Relaxed structures: amorphous La51Al49 oxynitride with 12% N

A learned potential made each cell by melting and quenching, and DFT then relaxed it at 0 K.

A cell of the glass, with its volume free (Al20La21N7O51), relaxed in r2SCAN+rVV10:
99
Lattice="11.3538 0 0 0 11.3538 0 0 0 11.3538" pbc="T T T"
O 1.889 3.172 0.054
O 9.269 3.341 0.092
La 3.124 7.264 0.15
La 0.093 4.73 0.382
O 7.822 8.346 0.394
N 9.25 10.908 0.474
O 1.003 0.298 0.598
O 9.955 6.481 0.598
O 2.701 9.402 0.842
Al 1.779 1.748 1.086
O 6.853 1.743 1.355
N 6.121 10.186 1.365
Al 8.717 7.311 1.513
Al 8.129 9.918 1.54
La 9.658 1.413 1.578
La 0.249 9.626 1.645
O 3.463 1.631 1.679
La 7.411 4.122 1.695
O 1.826 5.747 1.692
La 3.573 4.078 1.969
Al 6.437 0.366 2.436
O 0.76 2.328 2.42
O 9.301 8.746 2.405
O 7.822 6.291 2.643
O 3.888 7.113 2.764
La 3.708 9.632 2.943
O 5.604 4.422 3.137
Al 2.139 6.744 3.107
O 8.009 11.12 3.078
O 10.838 0.055 3.237
O 8.992 3.546 3.244
O 1.486 8.35 3.223
Al 3.659 1.308 3.456
N 5.335 0.713 3.845
Al 0.821 1.099 3.751
N 2.366 0.114 3.957
O 3.338 2.926 4.097
La 5.736 6.539 4.177
O 1.734 5.832 4.508
La 9.765 9.702 4.621
La 9.163 5.906 4.794
O 10.495 7.569 5.101
O 7.63 7.862 5.144
La 9.482 2.451 5.169
O 0.427 1.955 5.252
La 5.422 3.153 5.329
O 3.338 9.204 5.479
O 4.448 5.198 5.623
Al 2.257 10.628 5.639
La 6.803 11.224 5.586
O 0.545 10.041 5.729
La 1.918 3.949 5.846
La 1.223 7.699 5.914
O 9.22 0.151 5.964
O 7.201 4.916 5.968
O 10.515 4.498 6.231
O 7.326 2.072 6.316
O 5.413 7.425 6.767
Al 7.149 7.852 6.821
O 5.133 0.239 7.112
O 3.737 2.785 7.151
Al 4.4 6.006 7.176
La 11.321 0.528 7.283
O 7.034 9.529 7.281
N 2.4 11.227 7.422
N 2.68 5.921 7.635
Al 3.729 1.107 7.739
O 9.734 2.4 7.734
Al 7.16 5.146 7.71
La 4.421 9.397 7.803
Al 8.02 2.081 7.935
Al 10.692 3.904 7.899
O 7.98 6.718 7.904
O 0.974 3.325 8.093
O 0.241 7.465 8.116
O 5.532 5.387 8.515
O 7.64 3.678 8.659
Al 1.747 6.92 8.813
Al 7.451 10.311 8.825
O 7.539 0.745 8.922
O 9.032 9.635 9.143
La 2.905 3.791 9.333
O 10.068 4.853 9.288
O 2.722 8.358 9.335
O 11.223 0.106 9.458
O 3.772 1.287 9.549
La 9.85 7.413 9.573
N 5.937 9.98 9.799
Al 8.623 4.208 10.077
La 1.946 10.615 10.05
Al 5.75 5.74 10.321
O 1.498 5.941 10.268
Al 10.093 10.436 10.315
La 5.779 0.757 10.739
O 11.26 9.109 10.734
O 7.381 5.258 10.758
O 5.393 7.376 10.889
O 4.489 4.82 11.158
Al 6.209 8.936 11.271

A cell of the glass, with its volume free (Al20La21N7O51), relaxed in r2SCAN+rVV10:
99
Lattice="11.2623 0 0 0 11.2623 0 0 0 11.2623" pbc="T T T"
Al 2.447 9.994 0.028
O 0.522 4.621 0.313
La 3.161 4.818 0.318
Al 5.957 2.658 0.424
O 1.286 8.623 0.394
O 9.793 7.299 0.727
La 8.676 4.571 0.98
Al 8.428 1.387 1.06
O 9.852 2.404 1.168
N 6.162 9.803 1.209
O 4.612 3.455 1.254
O 3.803 7.673 1.321
La 10.365 9.486 1.489
La 3.323 1.554 1.573
Al 2.041 7.792 1.743
N 3.263 10.419 1.674
N 7.083 2.292 1.781
O 8.803 11.183 1.869
Al 4.637 9.19 2.049
O 0.752 0.285 2.063
Al 0.675 4.721 2.083
O 1.693 6.148 2.174
O 1.669 3.266 2.432
Al 7.363 10.319 2.562
O 7.394 5.367 2.699
O 10.445 4.37 2.894
Al 1.927 10.508 2.941
O 8.281 8.853 2.994
O 1.563 8.756 3.132
Al 6.328 1.892 3.391
La 10.86 1.949 3.438
O 4.513 1.615 3.613
Al 6.072 5.119 3.828
O 4.363 5.416 3.767
O 4.648 8.925 3.803
N 6.909 0.21 4.019
O 10.505 9.787 4.149
Al 9.328 8.438 4.298
O 6.36 3.397 4.41
La 3.14 3.569 4.585
La 8.934 4.921 4.559
O 10.102 6.908 4.56
La 3.042 7.225 4.629
N 2.062 11.047 4.713
La 4.734 10.874 4.992
Al 0.693 9.828 5.166
O 1.019 2.45 5.299
O 9.46 2.474 5.295
O 6.743 5.852 5.341
O 2.115 5.372 5.635
La 8.541 11.14 5.761
O 8.748 8.752 5.936
O 1.37 8.451 6.013
Al 1.371 0.886 6.055
O 11.246 10.998 6.408
O 6.489 10.111 6.638
O 4.027 3.436 6.803
La 6.394 3.491 6.788
La 6.761 7.64 6.79
O 9.454 5.243 6.869
La 10.681 7.249 6.88
O 4.098 7.461 6.917
La 10.977 3.362 7.179
O 4.104 10.909 7.614
O 1.685 1.434 7.687
La 2.992 5.447 7.801
O 6.033 1.5 7.877
Al 5.842 11.026 7.965
La 2.834 9.005 8.091
O 8.665 0.349 8.227
O 8.408 3.437 8.236
O 6.679 5.426 8.249
O 0.669 5.331 8.276
O 8.531 7.272 8.345
Al 8.509 5.339 8.439
O 0.544 8.482 8.675
La 3.666 1.905 8.783
La 11.06 10.677 8.845
Al 8.753 1.973 9.036
O 10.517 2.027 9.153
O 4.346 4.319 9.464
O 6.472 10.373 9.53
Al 5.873 5.108 9.787
Al 8.138 10.89 9.804
O 2.859 6.779 9.979
O 9.13 5.485 10.091
La 0.158 6.648 10.308
N 3.961 9.463 10.325
N 9.38 9.787 10.446
O 1.514 11.187 10.395
O 5.626 6.704 10.545
O 8.118 1.264 10.552
La 8.018 7.82 10.676
O 2.567 2.72 10.753
O 6.745 3.948 10.76
Al 4.175 7.7 10.781
O 5.08 1.129 11.019
Al 5.357 10.572 10.996
La 0.45 2.12 11.101

A cell of the glass, with its volume free (Al20La21N7O51), relaxed in r2SCAN+rVV10:
99
Lattice="11.2419 0 0 0 11.2419 0 0 0 11.2419" pbc="T T T"
Al 10.862 5.512 0.096
O 5.971 10.575 0.202
O 4.261 2.867 0.347
La 2.958 10.88 0.264
O 7.943 4.478 0.407
O 8.74 9.987 0.618
O 8.586 1.575 0.709
Al 1.072 3.212 0.849
O 4.889 5.54 0.89
N 2.212 4.567 1.144
Al 5.4 9.087 1.052
La 11.126 8.748 1.222
N 6.723 7.915 1.448
Al 3.947 4.119 1.521
O 1.763 7.216 1.839
O 10.637 11.18 1.814
Al 8.893 0.269 1.89
O 10.864 5.501 1.869
Al 8.078 8.932 2.006
La 9.205 3.567 2.123
O 1.668 9.824 2.123
O 3.046 0.922 2.219
O 0.408 2.644 2.419
Al 1.334 5.593 2.391
O 4.55 9.852 2.352
O 5.854 1.286 2.86
O 9.424 8.22 2.915
La 6.151 5.863 3.007
O 7.923 10.414 2.961
Al 4.438 0.263 3.071
O 4.479 4.077 3.175
La 1.051 0.369 3.413
O 8.808 1.373 3.352
La 2.824 8.444 3.663
Al 7.098 1.95 3.907
Al 0.705 3.375 4.023
N 7.474 3.752 4.018
N 1.513 5.014 4.117
O 4.651 7.168 4.051
Al 8.645 11.145 4.534
O 7.327 7.21 4.586
Al 8.844 8.064 4.603
O 3.874 10.768 4.583
O 10.37 3.485 4.813
O 1.55 2.197 5.043
La 5.789 9.084 5.124
La 3.617 3.897 5.228
O 8.206 9.591 5.315
O 10.352 11.052 5.284
O 7.354 0.878 5.366
Al 8.708 3.884 5.367
La 0.054 5.848 5.748
O 10.209 7.958 5.674
N 1.506 9.168 5.681
O 9.051 5.544 5.842
Al 11.005 9.509 6.112
O 4.301 1.959 6.187
O 4.045 8.299 6.606
La 3.225 0.022 6.75
La 6.988 6.041 6.779
La 11.026 1.984 6.874
O 8.327 3.158 6.946
O 5.163 4.541 6.946
Al 2.342 8.185 7.011
O 6.789 8.249 7.155
La 6.196 1.868 7.313
O 5.555 10.725 7.346
O 1.687 6.58 7.532
O 0.307 4.259 7.612
La 8.118 10.129 7.651
O 1.191 0.475 8.018
N 10.557 9.499 7.97
O 2.411 9.212 8.497
Al 1.561 5.038 8.57
Al 4.828 4.595 8.695
O 8.403 5.883 8.744
La 10.259 7.249 8.743
La 5.029 8.785 8.697
Al 0.887 10.12 8.731
O 9.953 1.83 8.833
N 3.08 4.165 9.169
O 5.179 6.293 9.206
O 6.162 3.454 9.273
La 8.667 3.631 9.318
O 7.591 0.379 9.518
O 7.426 8.817 9.62
O 4.009 1.065 9.711
O 0.788 5.887 9.995
Al 3.181 2.572 10.165
O 0.748 10.146 10.525
Al 7.489 10.234 10.623
La 10.653 0.909 10.679
La 7.065 6.444 10.799
O 1.656 1.943 10.993
La 3.128 6.451 10.984
O 9.881 6.967 10.988
O 4.148 8.609 11.113
La 6.174 1.759 11.214
O 10.764 3.696 11.191

A cell of the glass, with its volume free (Al20La21N7O51), relaxed in r2SCAN+rVV10:
99
Lattice="11.3903 0 0 0 11.3903 0 0 0 11.3903" pbc="T T T"
O 4.276 1.521 0.034
O 2.886 4.595 0.425
O 4.564 10.098 0.519
O 3.794 7.377 0.644
O 6.094 3.658 0.76
O 7.527 5.865 0.831
O 0.822 6.842 0.83
O 8.856 8.188 0.786
Al 6.151 9.518 0.955
La 0.534 4.42 1.087
Al 10.191 9.299 1.148
O 9.646 10.942 1.147
Al 3.954 0.238 1.158
Al 8.241 0.565 1.219
O 2.21 11.23 1.188
La 0.082 1.034 1.501
O 6.864 10.943 1.597
Al 7.736 7.192 1.911
O 6.158 8.125 2.009
La 4.216 3.504 2.185
Al 4.519 7.382 2.229
O 10.371 3.059 2.446
La 8.104 3.866 2.37
O 10.774 8.917 2.72
O 4.351 0.737 2.79
O 8.202 1.444 2.751
O 1.903 2.465 2.902
O 4.69 5.767 2.871
La 1.063 7.404 3.149
O 3.335 8.126 3.323
O 0.959 5.157 3.453
O 6.139 3.056 3.581
N 8.251 6.717 3.572
O 0.186 0.258 3.799
La 2.354 0.382 4.007
La 6.374 0.606 3.991
Al 1.51 3.671 4.142
La 9.821 1.601 4.528
La 9.34 8.767 4.548
O 3.132 3.986 4.795
O 8.411 3.586 4.93
La 3.983 6.302 5.035
Al 7.133 6.549 5.022
Al 6.623 3.582 5.227
O 11.205 7.501 5.204
O 5.978 7.932 5.21
O 8.364 11.064 5.153
O 0.461 3.115 5.463
N 6.045 5.219 5.78
O 5.944 2.146 6.06
La 10.117 5.083 6.082
O 1.925 0.833 6.304
O 8.313 6.773 6.378
N 4.913 10.756 6.429
Al 5.65 9.046 6.53
Al 0.588 1.894 6.799
O 2.02 7.84 6.75
O 10.32 1.387 6.943
O 9.924 8.92 6.929
La 3.316 3.333 6.998
Al 0.175 7.917 6.956
Al 5.525 0.926 7.272
La 2.597 10.131 7.33
O 3.656 5.545 7.474
La 8.707 11.093 7.532
O 7.179 8.991 7.551
O 11.179 6.383 7.73
Al 8.643 7.936 7.673
N 4.551 8.194 7.844
O 9.378 4.2 8.041
Al 3.062 7.11 8.035
La 6.081 6.158 8.063
O 1.277 2.752 8.169
O 4.334 1.802 8.357
N 6.772 0.486 8.567
O 0.548 8.938 8.557
N 8.548 6.983 9.255
La 5.416 10.034 9.312
O 0.027 0.269 9.373
Al 8.862 5.168 9.42
O 3.016 10.476 9.523
La 10.304 2.45 9.588
O 9.255 9.634 9.578
Al 10.989 10.015 9.611
O 7.264 4.438 9.745
O 2.473 6.865 9.709
La 2.284 1.459 9.992
La 11.37 6.862 10.012
La 6.266 2.158 10.222
O 5.057 5.708 10.268
Al 8.335 8.365 10.438
O 10.189 4.862 10.579
O 6.739 8.938 10.802
Al 3.465 6.007 10.975
N 0.571 2.468 11.16
Al 6.413 5.079 11.183
O 11.37 9.293 11.206
O 8.338 1.689 11.259
La 2.387 9.092 11.358
